Relaxed surfaces of InTaO4 (P2/c)

Miller indices refer to the conventional cell with roughly a = 4.8 Å, b = 5.8 Å, c = 5.2 Å, beta = 91.4°. A slab's termination, or an adsorbate's site, needn't be the most stable one. Unless it was free, the lattice is the bulk crystal's, which may come from another functional.

A (010) slab with H2O added as an adsorbate (H2In8O33Ta8), relaxed in r2SCAN with the first 24 atoms held:
51
Lattice="4.724 5.1667 0 -4.9609 5.1667 0 0 0 25.1042" pbc="T T F"
O 1.193 2.894 6.196
O -1.371 4.856 6.196
O 3.472 4.856 6.196
O 1.075 8.061 6.196
In -0.03 1.292 6.724
In -0.148 6.458 6.724
Ta -2.51 3.875 7.317
Ta 2.332 3.875 7.317
O -1.412 2.314 7.844
O -3.608 5.436 7.844
O 1.234 5.436 7.844
O -1.53 7.48 7.844
O 1.313 2.888 8.989
O -1.49 4.862 8.989
O 3.352 4.862 8.989
O 1.194 8.055 8.989
Ta -2.569 6.458 9.444
Ta 2.273 6.458 9.444
In -0.089 3.875 10.245
In -0.207 9.042 10.245
O -1.213 2.072 10.629
O -3.807 5.678 10.629
O 1.035 5.678 10.629
O -1.332 7.238 10.629
O 1.094 3.077 11.964
O 3.572 4.636 11.992
O -1.263 4.662 11.992
O 0.991 8.272 11.979
In -0.033 1.277 12.364
In -0.144 6.474 12.351
Ta -2.488 3.864 13.173
Ta 2.304 3.867 13.167
O -1.441 2.265 13.607
O -3.581 5.467 13.632
O 1.246 5.466 13.586
O -1.543 7.431 13.635
O 1.274 2.841 14.734
O 1.155 8.026 14.75
O -1.468 4.862 14.831
O 3.34 4.883 14.769
Ta -2.559 6.447 15.256
Ta 2.235 6.449 15.281
In -0.213 9.053 15.858
In -0.061 3.815 16.01
O -1.374 2.23 16.426
O -3.746 5.525 16.419
O 1.078 5.528 16.396
O -1.502 7.495 16.445
H 1.946 2.875 17.63
H 0.736 1.935 17.694
O 0.984 2.873 17.803

A (010) slab with NH3 added as an adsorbate (H3In8NO32Ta8), relaxed in r2SCAN with the first 24 atoms held:
52
Lattice="4.724 5.1667 0 -4.9609 5.1667 0 0 0 25.1042" pbc="T T F"
O 1.193 2.894 6.196
O -1.371 4.856 6.196
O 3.472 4.856 6.196
O 1.075 8.061 6.196
In -0.03 1.292 6.724
In -0.148 6.458 6.724
Ta -2.51 3.875 7.317
Ta 2.332 3.875 7.317
O -1.412 2.314 7.844
O -3.608 5.436 7.844
O 1.234 5.436 7.844
O -1.53 7.48 7.844
O 1.313 2.888 8.989
O -1.49 4.862 8.989
O 3.352 4.862 8.989
O 1.194 8.055 8.989
Ta -2.569 6.458 9.444
Ta 2.273 6.458 9.444
In -0.089 3.875 10.245
In -0.207 9.042 10.245
O -1.213 2.072 10.629
O -3.807 5.678 10.629
O 1.035 5.678 10.629
O -1.332 7.238 10.629
O 1.085 3.083 11.985
O 3.555 4.643 11.973
O -1.27 4.675 11.967
O 0.975 8.281 11.995
In -0.033 1.273 12.352
In -0.145 6.474 12.364
Ta -2.481 3.885 13.169
Ta 2.31 3.881 13.167
O -1.419 2.288 13.584
O -3.592 5.486 13.638
O 1.259 5.479 13.604
O -1.557 7.449 13.634
O 3.398 4.888 14.727
O 1.291 2.89 14.827
O -1.454 4.909 14.753
O 1.217 8.033 14.775
Ta -2.579 6.472 15.27
Ta 2.32 6.461 15.273
In -0.203 9.031 15.838
In -0.11 3.931 16.005
O -1.232 2.18 16.398
O -3.652 5.432 16.447
O 1.229 5.513 16.433
O -1.403 7.407 16.425
H -2.095 4.793 17.739
N -1.097 4.688 17.932
H -0.713 5.613 18.096
H -0.972 4.102 18.747

A (010) slab with H2O added as an adsorbate (H2In8O33Ta8), relaxed in HSE06+D4 with the first 24 atoms held:
51
Lattice="4.724 5.1667 0 -4.9609 5.1667 0 0 0 25.1042" pbc="T T F"
O 1.193 2.894 6.196
O -1.371 4.856 6.196
O 3.472 4.856 6.196
O 1.075 8.061 6.196
In -0.03 1.292 6.724
In -0.148 6.458 6.724
Ta -2.51 3.875 7.317
Ta 2.332 3.875 7.317
O -1.412 2.314 7.844
O -3.608 5.436 7.844
O 1.234 5.436 7.844
O -1.53 7.48 7.844
O 1.313 2.888 8.989
O -1.49 4.862 8.989
O 3.352 4.862 8.989
O 1.194 8.055 8.989
Ta -2.569 6.458 9.444
Ta 2.273 6.458 9.444
In -0.089 3.875 10.245
In -0.207 9.042 10.245
O -1.213 2.072 10.629
O -3.807 5.678 10.629
O 1.035 5.678 10.629
O -1.332 7.238 10.629
O -1.27 4.673 11.945
O 1.084 3.087 11.973
O 3.559 4.647 11.961
O 0.971 8.278 11.972
In -0.034 1.277 12.333
In -0.145 6.471 12.343
Ta -2.484 3.883 13.135
Ta 2.312 3.884 13.141
O -1.431 2.284 13.547
O -3.589 5.487 13.596
O 1.268 5.484 13.567
O -1.563 7.447 13.59
O -1.454 4.91 14.69
O 3.39 4.888 14.707
O 1.208 8.037 14.727
O 1.297 2.887 14.786
Ta -2.574 6.47 15.208
Ta 2.309 6.466 15.227
In -0.199 9.034 15.799
In -0.116 3.929 15.944
O -1.257 2.225 16.33
O -3.64 5.425 16.382
O 1.193 5.515 16.356
O -1.391 7.404 16.355
H -2.132 4.901 17.55
H -0.902 5.808 17.645
O -1.173 4.879 17.73

A (010) slab with NH3 added as an adsorbate (H3In8NO32Ta8), relaxed in HSE06+D4 with the first 24 atoms held:
52
Lattice="4.724 5.1667 0 -4.9609 5.1667 0 0 0 25.1042" pbc="T T F"
O 1.193 2.894 6.196
O -1.371 4.856 6.196
O 3.472 4.856 6.196
O 1.075 8.061 6.196
In -0.03 1.292 6.724
In -0.148 6.458 6.724
Ta -2.51 3.875 7.317
Ta 2.332 3.875 7.317
O -1.412 2.314 7.844
O -3.608 5.436 7.844
O 1.234 5.436 7.844
O -1.53 7.48 7.844
O 1.313 2.888 8.989
O -1.49 4.862 8.989
O 3.352 4.862 8.989
O 1.194 8.055 8.989
Ta -2.569 6.458 9.444
Ta 2.273 6.458 9.444
In -0.089 3.875 10.245
In -0.207 9.042 10.245
O -1.213 2.072 10.629
O -3.807 5.678 10.629
O 1.035 5.678 10.629
O -1.332 7.238 10.629
O 1.092 3.074 11.947
O 3.574 4.638 11.977
O -1.26 4.667 11.967
O 0.989 8.271 11.954
In -0.033 1.278 12.342
In -0.145 6.475 12.332
Ta -2.488 3.869 13.134
Ta 2.306 3.864 13.136
O 1.248 5.46 13.545
O -1.442 2.271 13.565
O -3.575 5.469 13.59
O -1.55 7.431 13.599
O 1.277 2.837 14.704
O 3.325 4.879 14.734
O 1.151 8.031 14.686
O -1.472 4.858 14.783
Ta -2.566 6.439 15.219
Ta 2.227 6.456 15.22
In -0.219 9.043 15.78
In -0.066 3.818 15.942
O 1.05 5.573 16.331
O -1.403 2.237 16.37
O -3.739 5.496 16.357
O -1.499 7.487 16.389
H 1.91 2.915 17.646
N 0.927 3.09 17.863
H 0.493 2.206 18.101
H 0.867 3.736 18.637
